Relaxed structures from a DFT study of interstitial H near the interface of amorphous Al2O3 on amorphous InGaZn4O7

They can include metastable forms and reference structures, such as a clean host or a free molecule. Learned potentials proposed many of the starting structures, and made any amorphous part.

A periodic cell (Al52Ga11HIn11O155Zn44, charge -1), relaxed in HSE06:
274
Lattice="11 0 0 0 11 0 0 0 25.5228" pbc="T T T"
Al 3.606 1.354 0.033
Zn 3.562 4.387 0.043
Zn 0.544 1.341 0.193
O 5.502 3.859 0.176
O 8.566 7.784 0.181
Al 10.68 4.598 0.332
Zn 2.248 6.964 0.343
Zn 10.523 7.918 0.438
Zn 5.085 8.648 0.368
Ga 6.642 0.512 0.493
O 7.003 9.745 0.57
In 7.582 5.844 0.661
O 3.196 8.843 0.769
Zn 8.622 2.296 1.44
O 2.996 5.617 1.426
O 6.009 7.214 1.423
O 3.945 1.863 1.695
O 10.434 1.551 1.844
O 6.867 1.362 2.108
O 7.767 3.984 2.062
O 10.866 4.485 2.115
O 0.862 7.601 2.093
In 7.745 8.463 2.106
In 5.711 3.193 2.27
Zn 4.465 6.521 2.379
O 8.655 6.591 2.55
Zn 1.363 5.708 2.57
Zn 2.36 8.9 2.609
Zn 10.736 10.891 2.821
Ga 3.05 0.954 3.049
O 9.532 9.361 2.951
O 1.685 10.682 3.018
Zn 0.341 2.798 3.152
O 4.862 4.872 3.317
Zn 10.481 7.689 3.538
In 8.936 4.824 3.635
O 3.788 7.908 3.618
O 6.95 9.57 3.641
O 4.409 0.01 3.829
O 2.18 2.447 3.798
Zn 6.314 0.633 3.852
O 5.55 2.533 4.364
O 1.953 5.455 4.442
Zn 5.275 8.934 4.444
Ga 8.636 9.99 4.599
O 10.206 3.387 4.679
In 3.429 3.857 4.656
O 10.266 0.14 4.795
Zn 5.744 5.712 4.846
O 0.905 8.35 4.859
O 9.956 6.282 5.02
Zn 2.598 7.308 5.076
O 7.572 5.009 5.274
Zn 0.97 10.283 5.297
O 7.666 0.402 5.364
O 6.34 7.36 5.568
Zn 4.273 0.485 5.711
In 0.381 4.819 5.738
O 8.917 8.598 5.772
Zn 9.422 1.543 5.926
Ga 8.11 6.837 5.92
O 4.651 4.619 6.099
O 2.425 0.227 6.184
In 6.456 3.213 6.184
O 5.055 9.733 6.198
In 10.724 7.902 6.604
O 1.813 3.592 6.666
O 3.252 7.709 6.84
Zn 6.621 10.774 6.912
O 5.393 1.444 7.018
Zn 1.544 1.665 7.019
O 8.205 2.466 7.133
Zn 5.347 8.129 7.255
O 0.554 6.142 7.423
O 0.748 9.486 7.389
Zn 2.814 9.579 7.417
O 10.716 1.473 7.565
O 8.741 6.87 7.73
Zn 4.705 5.1 7.997
O 6.281 4.029 8.199
Zn 2.345 6.754 8.227
O 6.731 9.579 8.423
Zn 9.73 2.842 8.549
Ga 1.985 3.823 8.537
O 5.626 6.74 8.549
Zn 4.26 1.169 8.581
Zn 0.057 10.825 8.591
O 2.567 2.092 8.839
Zn 7.003 2.344 8.798
Zn 7.326 5.58 8.902
O 3.843 10.282 8.917
Zn 10.28 5.7 8.994
O 3.126 5.11 9.098
In 8.272 8.44 9.162
O 0.415 3.993 9.443
O 8.83 4.429 9.395
O 9.496 10.058 9.573
O 2.316 7.716 9.83
O 5.713 1.364 9.921
O 8.577 1.971 10.041
Zn 5.659 10.197 10.092
O 1.16 10.928 10.197
O 10.456 7.079 10.328
Zn 5.538 7.241 10.421
O 7.559 7.01 10.452
Ga 8.542 0.274 10.71
In 2.838 9.566 10.678
In 2.187 1.636 10.927
Ga 8.467 3.602 11.116
Ga 1.113 7.21 11.098
Zn 10.744 9.795 11.236
Zn 3.47 5.042 11.344
O 4.745 8.793 11.255
O 7.194 10.262 11.295
Ga 5.431 2.419 11.413
O 3.719 3.13 11.376
O 6.657 3.831 11.378
Zn 0.409 4.357 11.455
O 3.477 0.252 11.785
Zn 9.019 6.901 11.847
O 4.947 6.119 11.936
O 9.604 4.881 11.965
O 1.226 8.807 11.999
O 9.768 0.25 12.062
O 0.745 2.563 12.072
O 1.702 5.718 12.057
O 9.408 8.672 12.612
Zn 6.455 5.279 12.783
Ga 10.292 1.721 12.927
O 8.719 2.686 12.868
Zn 4.689 7.79 13.025
Zn 7.752 9.588 13.034
O 5.615 1.571 13.08
Al 4.129 0.514 13.381
O 8.074 6.196 13.571
Zn 0.046 8.735 13.652
Ga 9.318 4.579 13.846
O 2.97 7.481 13.932
Zn 4.364 3.208 14.088
Al 1.872 6.014 14.072
O 6.372 8.275 14.119
O 3.177 1.668 14.193
Zn 7.195 2.462 14.174
Zn 1.583 2.758 14.186
O 2.89 4.525 14.232
O 0.277 6.925 14.2
O 6.091 4.164 14.329
O 4.232 9.955 14.323
O 0.125 1.359 14.448
O 0.057 4.201 14.366
O 7.228 10.596 14.656
O 1.274 9.763 14.812
Al 7.648 7.272 14.937
Al 2.825 8.912 14.937
H 8.463 4.084 15.026
Al 5.786 9.73 15.248
Al 0.378 0.099 15.581
O 9.101 7.902 15.804
O 7.865 1.886 15.922
Al 10.94 6.873 15.933
Al 8.118 0.197 16.022
Al 5.91 4.787 16.044
O 1.488 5.777 16.012
O 9.722 10.487 15.976
O 4.379 5.774 16.104
O 1.818 3.217 16.191
O 4.656 3.271 16.207
Al 0.27 4.27 16.161
Al 3.119 4.432 16.16
O 6.958 6.343 16.264
O 5.288 0.169 16.56
O 9.974 5.552 16.574
O 3.126 8.369 16.584
O 6.245 8.864 16.728
Al 9.749 9.046 16.976
O 0.9 0.557 17.106
Al 4.732 1.769 17.126
O 7.285 4.129 17.115
O 0.318 8.248 17.052
O 10.656 3.09 17.298
Al 1.407 2.137 17.54
Al 8.456 5.4 17.487
Al 3.563 6.52 17.523
Al 7.707 2.477 17.577
Al 1.889 8.657 17.821
O 7.678 10.948 17.759
O 3.195 1.569 17.938
Al 6.438 7.488 17.856
O 3.097 4.788 17.971
Al 6.011 10.235 17.972
O 6.063 2.261 18.304
O 5.046 6.616 18.53
O 7.769 6.613 18.615
O 2.414 7.234 18.663
O 9.485 9.454 18.68
O 8.926 1.924 18.796
O 2.155 10.027 18.854
Al 10.298 3.175 19.038
O 9.148 4.572 19.043
O 6.038 8.853 19.135
Al 8.946 0.173 19.194
Al 3.222 0.381 19.214
O 1.257 2.92 19.154
O 4.984 0.088 19.317
Al 2.536 4.191 19.516
Al 5.696 3.122 19.777
O 6.451 4.691 20.096
O 1.145 5.324 20.094
Al 8.213 5.611 20.135
Al 9.981 8.506 20.066
O 3.945 3.139 20.157
Al 5.211 5.947 20.151
O 0.704 8.418 20.202
O 10.637 0.277 20.271
Al 2.007 6.983 20.359
Al 1.143 10.158 20.429
O 9.358 6.98 20.477
O 7.757 10.948 20.541
Al 5.045 8.663 20.589
O 3.585 5.595 20.681
O 2.413 0.416 20.802
Al 6.055 0.354 20.776
O 10.463 3.065 20.926
O 3.322 8.347 21.003
O 5.872 2.054 21.175
O 5.855 7.185 21.243
Al 0.575 4.343 21.407
Al 10.725 1.466 21.65
O 9.443 9.195 21.623
O 5.329 10.014 21.668
Al 4.226 2.638 21.881
O 8.37 5.546 22.022
O 2.189 3.772 22.069
O 1.842 6.654 22.16
Al 9.012 7.303 22.187
Al 8.392 10.54 22.212
O 0.91 10.095 22.377
O 9.232 1.163 22.538
Al 3.276 5.346 22.529
Al 2.319 0.329 22.583
O 3.928 1.154 22.798
Al 2.982 8.075 22.762
O 1.042 1.645 22.921
O 4.706 4.082 22.851
O 10.796 4.808 22.96
O 6.851 0.325 23.06
Al 5.969 7.223 23.118
O 7.637 7.902 23.059
O 4.206 6.83 23.203
Al 8.961 4.585 23.333
O 10.43 7.509 23.259
O 7.552 3.389 23.417
Al 10.601 9.32 23.38
Al 5.073 10.591 23.382
O 3.248 9.852 23.484
Al 7.901 1.672 23.572
Al 0.807 6.368 23.647
Al 1.618 3.284 23.775
O 8.963 9.963 23.88
Al 6.038 4.214 24.023
O 2.267 5.105 24.107
O 5.75 8.881 24.09
O 6.516 5.875 24.25
O 1.923 7.883 24.222
Al 7.702 8.911 24.551
O 2.98 2.743 24.775
Al 2.111 9.578 25
O 5.038 0.422 25.089
O 0.369 3.167 25.103
O 9.073 4.761 25.115
O 0.288 9.547 25.091
O 8.028 1.49 25.293
O 0.334 6.164 25.417
O 2.163 0.326 25.491

A periodic cell (Al52Ga11In11O155Zn44), relaxed in r2SCAN:
273
Lattice="11 0 0 0 11 0 0 0 25.5228" pbc="T T T"
O 2.165 0.319 0.018
Al 3.606 1.353 0.06
Zn 3.556 4.38 0.058
Zn 0.539 1.325 0.212
O 5.498 3.861 0.186
O 8.562 7.772 0.19
Al 10.67 4.582 0.357
Zn 2.263 6.943 0.351
Zn 5.082 8.647 0.391
Ga 6.639 0.512 0.514
Zn 10.519 7.908 0.457
O 6.999 9.742 0.59
In 7.566 5.832 0.67
O 3.199 8.834 0.796
Zn 8.616 2.311 1.443
O 6.009 7.208 1.444
O 2.991 5.598 1.451
O 3.942 1.877 1.717
O 10.42 1.557 1.853
O 6.868 1.37 2.13
O 7.752 3.989 2.075
O 10.843 4.475 2.149
O 0.861 7.602 2.095
In 7.743 8.462 2.131
In 5.691 3.193 2.286
Zn 4.463 6.515 2.39
Zn 1.349 5.705 2.579
O 8.693 6.606 2.577
Zn 2.354 8.887 2.628
Zn 10.72 10.894 2.81
O 9.537 9.364 2.973
Ga 3.047 0.948 3.061
O 1.673 10.672 3.054
Zn 0.337 2.78 3.171
O 4.869 4.876 3.342
Zn 10.477 7.675 3.528
In 8.943 4.819 3.642
O 3.795 7.905 3.625
O 6.953 9.579 3.678
Zn 6.325 0.608 3.846
O 2.16 2.429 3.818
O 4.413 10.973 3.809
O 5.472 2.498 4.404
O 1.948 5.462 4.445
Zn 5.245 8.969 4.445
Ga 8.658 10.012 4.623
O 10.201 3.367 4.714
In 3.424 3.845 4.686
O 10.293 0.16 4.805
Zn 5.737 5.762 4.845
O 0.934 8.372 4.838
O 9.949 6.309 5.048
Zn 2.612 7.291 5.077
Zn 1.048 10.323 5.207
O 7.563 5.012 5.279
O 7.676 0.44 5.364
O 6.367 7.39 5.581
Zn 4.336 0.578 5.674
In 0.38 4.829 5.749
O 8.929 8.646 5.836
Zn 9.448 1.582 5.904
Ga 8.14 6.859 5.924
O 2.482 0.266 6.146
O 4.659 4.662 6.112
In 6.466 3.25 6.177
O 5.034 9.769 6.215
O 1.855 3.589 6.64
In 10.779 7.968 6.596
O 3.293 7.709 6.826
Zn 6.647 10.784 6.905
O 5.436 1.465 7.047
Zn 1.548 1.656 6.989
O 8.228 2.484 7.142
Zn 5.387 8.148 7.248
Zn 2.907 9.612 7.346
O 0.595 6.179 7.417
O 0.833 9.521 7.421
O 10.736 1.493 7.568
O 8.735 6.861 7.749
Zn 4.706 5.122 7.997
O 6.277 4.04 8.22
Zn 2.376 6.791 8.219
O 6.752 9.578 8.406
Zn 9.741 2.871 8.519
Ga 2.014 3.828 8.503
Zn 4.267 1.184 8.57
O 5.623 6.761 8.557
Zn 0.089 10.848 8.595
Zn 7.009 2.33 8.758
Zn 7.322 5.622 8.848
O 2.582 2.101 8.85
Zn 10.273 5.744 8.915
O 3.863 10.298 8.92
O 3.133 5.122 9.124
In 8.33 8.474 9.17
O 8.834 4.473 9.338
O 0.418 4.01 9.376
O 9.521 10.131 9.616
O 2.365 7.71 9.849
O 5.739 1.366 9.911
O 8.592 2.033 10.079
Zn 5.661 10.189 10.054
O 10.447 7.16 10.229
O 1.139 10.981 10.244
Zn 5.546 7.274 10.418
O 7.559 7.032 10.463
Ga 8.509 0.321 10.718
In 2.833 9.592 10.666
In 2.19 1.681 10.948
Ga 8.46 3.695 11.044
Ga 1.087 7.25 11.056
Zn 3.473 5.088 11.248
Zn 0.466 4.376 11.327
O 4.748 8.813 11.268
Zn 10.745 9.947 11.325
O 7.19 10.241 11.269
Ga 5.442 2.433 11.383
O 3.736 3.166 11.424
O 6.66 3.857 11.37
O 3.483 0.273 11.781
O 9.661 4.979 11.83
Zn 9.053 6.962 11.752
O 4.948 6.13 11.935
O 1.695 5.745 12.02
O 1.191 8.833 11.992
O 0.72 2.627 12.092
O 9.649 0.349 12.163
O 9.392 8.659 12.628
Zn 6.41 5.251 12.785
O 5.655 1.544 13.039
Ga 10.249 1.836 12.996
O 8.713 2.933 13.028
Zn 4.696 7.807 13.011
Zn 7.736 9.59 13.017
Al 4.164 0.493 13.368
Zn 0.045 8.687 13.648
Ga 9.401 4.699 13.672
O 8.107 6.025 13.7
O 2.966 7.469 13.912
Zn 4.363 3.236 14.043
Al 1.886 6.02 14.019
O 0.219 6.83 14.134
O 6.417 8.236 14.096
O 3.243 1.651 14.219
Zn 7.12 2.356 14.164
Zn 1.62 2.695 14.185
O 2.827 4.483 14.197
O 6.135 4.133 14.338
O 4.253 9.918 14.299
O 0.197 1.294 14.397
O 10.853 4.023 14.437
O 7.212 10.614 14.628
O 1.272 9.702 14.808
Al 2.841 8.891 14.935
Al 7.648 7.238 14.972
Al 5.796 9.72 15.248
Al 0.382 0.052 15.562
O 9.117 7.864 15.791
O 7.948 1.898 15.867
Al 10.895 6.834 15.899
O 9.722 10.443 15.936
Al 8.139 0.192 15.991
Al 5.886 4.771 16.049
O 1.425 5.725 15.961
O 4.338 5.753 16.068
O 1.78 3.179 16.172
O 4.634 3.266 16.181
Al 0.221 4.22 16.179
Al 3.077 4.408 16.151
O 6.907 6.339 16.28
O 5.282 0.154 16.539
O 9.9 5.496 16.503
O 3.137 8.345 16.58
O 6.295 8.864 16.716
O 7.317 4.1 17.047
O 0.317 8.2 17.033
Al 9.755 9.021 16.972
O 0.873 0.519 17.097
Al 4.712 1.758 17.099
O 10.629 3.051 17.322
Al 1.39 2.098 17.544
Al 8.447 5.37 17.518
Al 3.567 6.497 17.523
Al 7.718 2.443 17.553
O 7.678 10.982 17.731
Al 1.887 8.634 17.819
O 3.179 1.547 17.917
Al 6.432 7.478 17.858
O 3.063 4.767 17.953
Al 6.017 10.239 17.97
O 6.055 2.267 18.259
O 5.053 6.569 18.514
O 7.771 6.607 18.618
O 2.417 7.213 18.66
O 9.468 9.439 18.667
O 8.906 1.922 18.818
O 2.163 10.013 18.842
Al 10.29 3.155 19.067
O 9.148 4.565 19.051
O 6.003 8.839 19.117
Al 8.95 0.168 19.202
Al 3.228 0.371 19.214
O 1.252 2.89 19.155
O 4.997 0.1 19.311
Al 2.525 4.172 19.517
Al 5.7 3.102 19.758
O 3.944 3.121 20.143
O 6.455 4.674 20.084
O 1.127 5.31 20.087
Al 9.97 8.49 20.062
Al 8.208 5.6 20.157
Al 5.206 5.924 20.153
O 0.696 8.406 20.178
O 10.637 0.27 20.264
Al 1.993 6.97 20.361
Al 1.145 10.142 20.425
O 9.364 6.959 20.485
O 7.75 10.921 20.534
Al 5.026 8.65 20.593
O 3.572 5.581 20.674
Al 6.055 0.342 20.794
O 2.415 0.404 20.799
O 10.458 3.058 20.942
O 3.301 8.342 21.005
O 5.885 2.049 21.166
O 5.848 7.172 21.236
Al 0.562 4.349 21.423
O 9.44 9.184 21.62
Al 10.723 1.455 21.661
O 5.316 9.998 21.672
Al 4.237 2.628 21.876
O 8.354 5.54 22.037
O 2.177 3.768 22.074
O 1.824 6.646 22.167
Al 9.008 7.298 22.198
Al 8.384 10.521 22.216
O 0.911 10.073 22.373
O 9.224 1.149 22.536
Al 3.27 5.338 22.537
Al 2.323 0.316 22.584
O 3.937 1.143 22.79
O 4.704 4.08 22.842
Al 2.963 8.073 22.773
O 1.044 1.626 22.935
O 10.783 4.807 22.976
O 6.841 0.316 23.056
Al 5.959 7.221 23.124
O 7.626 7.908 23.057
O 4.195 6.83 23.2
Al 8.949 4.573 23.346
O 10.421 7.506 23.28
O 7.54 3.377 23.419
Al 10.6 9.318 23.399
Al 5.068 10.583 23.395
O 3.239 9.85 23.502
Al 7.897 1.661 23.58
Al 0.796 6.361 23.668
Al 1.62 3.267 23.788
O 8.959 9.957 23.889
Al 6.029 4.208 24.026
O 2.265 5.097 24.121
O 5.741 8.877 24.109
O 6.508 5.873 24.249
O 1.915 7.875 24.246
Al 7.698 8.904 24.565
O 2.996 2.733 24.771
Al 2.11 9.573 25.032
O 5.036 0.421 25.104
O 0.374 3.155 25.125
O 9.063 4.738 25.133
O 0.283 9.552 25.112
O 8.03 1.482 25.305
O 0.327 6.149 25.44
